Relaxed surfaces of Nb12MoSn3 (Pmmm)

Miller indices refer to the conventional cell with roughly a = 5.3 Å, b = 5.3 Å, c = 10.6 Å. A slab's termination, or an adsorbate's site, needn't be the most stable one. Unless it was free, the lattice is the bulk crystal's, which may come from another functional.

A (001) slab (2 Mo, 24 Nb and 6 Sn atoms), relaxed in r2SCAN with the first 14 atoms held:
32
Lattice="7.467 0 0 0.0197 7.4669 0 0 0 25.3227" pbc="T T F"
Mo 3.733 0 11.307
Nb 6.503 0.966 11.307
Nb 4.707 2.767 11.307
Mo 0.01 3.733 11.307
Nb 2.78 4.7 11.307
Nb 0.983 6.501 11.307
Nb 1.872 1.867 12.546
Nb 5.615 5.6 12.546
Sn 0 0 13.943
Nb 4.641 0.905 13.873
Nb 6.569 2.828 13.873
Sn 3.743 3.733 13.943
Nb 0.918 4.639 13.873
Nb 2.846 6.562 13.873
Nb 1.872 1.867 7.559
Sn 3.804 3.794 8.494
Sn 7.426 7.407 8.494
Nb 4.599 0.949 8.882
Nb 6.612 2.785 8.882
Nb 0.961 4.596 8.882
Nb 2.802 6.604 8.882
Nb 5.615 5.6 9.89
Nb 1.872 1.867 10.043
Nb 5.615 5.6 15.251
Nb 1.872 1.867 15.399
Nb 6.52 0.83 16.478
Nb 4.69 2.903 16.478
Nb 2.916 4.683 16.478
Nb 0.847 6.518 16.478
Sn 3.677 0.057 16.723
Sn 0.067 3.677 16.723
Nb 5.615 5.6 17.758

A (001) slab (1 Mo, 12 Nb and 3 Sn atoms), relaxed in r2SCAN with the first 8 atoms held:
16
Lattice="5.273 0 0 0 5.2869 0 0 0 23.9681" pbc="T T F"
Nb 0 2.643 10.068
Nb 1.365 0 11.307
Nb 3.908 0 11.307
Mo 2.636 2.643 11.307
Nb 0 2.643 12.546
Sn 0 0 13.943
Nb 2.636 1.362 13.873
Nb 2.636 3.925 13.873
Nb 0 2.643 7.557
Sn 0 0 8.571
Nb 2.636 1.375 8.838
Nb 2.636 3.912 8.838
Nb 0 2.643 15.379
Nb 1.259 0 16.45
Nb 4.014 0 16.45
Sn 2.636 2.643 16.663

A (011) slab (3 Mo, 36 Nb and 9 Sn atoms), relaxed in r2SCAN with the first 16 atoms held:
48
Lattice="5.273 0 0 0 11.7941 0 0 0 28.3835" pbc="T T F"
Nb 0 0.054 12.116
Nb 2.636 1.835 12.657
Nb 1.365 4.74 12.723
Nb 3.908 4.74 12.723
Sn 2.636 10.637 12.723
Nb 2.636 7.644 12.79
Nb 0 9.426 13.33
Sn 0 2.384 13.905
Nb 0 7.032 14.531
Nb 1.313 0.028 15.086
Nb 3.96 0.028 15.086
Nb 2.636 3.056 15.091
Mo 2.636 5.925 15.086
Nb 2.636 8.794 15.082
Nb 0 4.817 15.642
Sn 0 9.466 16.268
Sn 2.636 8.188 7.725
Nb 0 9.505 7.676
Nb 2.636 11.157 8.104
Nb 1.414 2.495 8.205
Nb 3.859 2.495 8.205
Nb 2.636 5.183 8.175
Nb 0 7.176 8.681
Sn 0 0.099 9.159
Nb 0 4.737 9.692
Nb 2.636 6.49 10.336
Nb 1.303 9.469 10.28
Nb 3.97 9.469 10.28
Nb 2.636 0.607 10.355
Mo 2.636 3.59 10.436
Nb 0 2.46 10.921
Sn 0 7.114 11.555
Nb 0 2.441 16.87
Sn 2.636 1.192 17.363
Nb 2.636 4.204 17.442
Nb 1.347 7.093 17.406
Nb 3.926 7.093 17.406
Nb 2.636 10.032 17.528
Nb 0 11.776 18.042
Sn 0 4.761 18.7
Nb 0 9.401 19.236
Nb 1.383 2.329 19.678
Nb 3.89 2.329 19.678
Nb 2.636 5.844 19.824
Mo 2.636 8.253 19.785
Nb 2.636 11.376 19.819
Nb 0 7.192 20.251
Sn 0 0.067 20.969

A (114) slab (5 Mo, 60 Nb and 15 Sn atoms), relaxed in r2SCAN:
80
Lattice="7.467 0 0 -0.0395 18.2803 0 0 0 24.55" pbc="T T F"
Nb 1.387 12.849 7.637
Nb 0.988 3.945 7.697
Nb 6.39 17.626 7.719
Nb 6.5 8.565 7.801
Sn 3.607 16.669 7.813
Sn 3.767 2.985 7.857
Sn 3.712 7.538 7.87
Nb 1.689 0.614 8.002
Mo 3.703 11.984 8.047
Nb 5.714 5.22 8.065
Nb 1.842 9.854 8.092
Nb 5.293 14.116 8.081
Nb 6.679 2.34 8.571
Nb 0.8 6.878 8.609
Nb 6.654 11.417 8.584
Nb 0.774 16.098 8.577
Nb 4.707 0.729 9.488
Nb 2.767 5.319 9.6
Nb 4.703 9.912 9.569
Nb 2.753 14.436 9.563
Nb 1.846 2.292 10.036
Nb 5.579 15.941 9.966
Nb 5.578 6.838 10.142
Nb 1.858 11.375 10.137
Sn -0.01 13.699 10.149
Mo 0.025 9.114 10.155
Sn 7.46 0.031 10.264
Sn 7.454 4.564 10.259
Nb 4.659 12.932 10.626
Nb 2.76 17.499 10.573
Nb 4.628 3.887 10.66
Nb 2.818 8.325 10.674
Nb 0.991 6.859 11.683
Nb 6.555 11.326 11.668
Nb 0.931 15.969 11.72
Nb 6.498 2.298 11.811
Sn 3.708 1.506 12.219
Nb 5.575 8.333 12.192
Mo 3.733 6.08 12.275
Sn 3.759 10.654 12.331
Nb 1.92 12.921 12.282
Sn 3.714 15.22 12.275
Nb 5.507 17.52 12.268
Nb 1.892 3.828 12.358
Nb 0.969 9.862 12.739
Nb 6.497 14.472 12.83
Nb 0.912 0.834 12.882
Nb 6.476 5.302 12.867
Nb 4.649 3.835 13.876
Nb 2.838 8.273 13.89
Nb 2.769 17.509 13.924
Nb 4.668 12.942 13.977
Sn 0.013 7.596 14.291
Sn 0.007 12.13 14.286
Nb 5.609 0.786 14.413
Mo 7.442 3.047 14.395
Nb 1.889 5.323 14.408
Sn -0.029 16.742 14.401
Nb 5.621 9.868 14.514
Nb 1.849 14.5 14.584
Nb 4.7 6.841 14.95
Nb 2.764 2.249 14.981
Nb 4.675 16.005 14.987
Nb 2.76 11.432 15.062
Nb 6.667 5.283 15.942
Nb 0.813 0.744 15.966
Nb 0.788 9.821 15.979
Nb 6.653 14.343 15.973
Mo 3.764 0.177 16.504
Nb 5.625 2.307 16.458
Nb 1.753 6.94 16.485
Nb 5.778 11.547 16.548
Nb 2.134 16.325 16.469
Nb 0.967 3.595 16.749
Sn 3.755 4.623 16.68
Sn 3.7 9.175 16.693
Sn 3.82 13.771 16.737
Nb 1.037 12.815 16.831
Nb 6.479 8.215 16.853
Nb 6.041 17.592 16.913
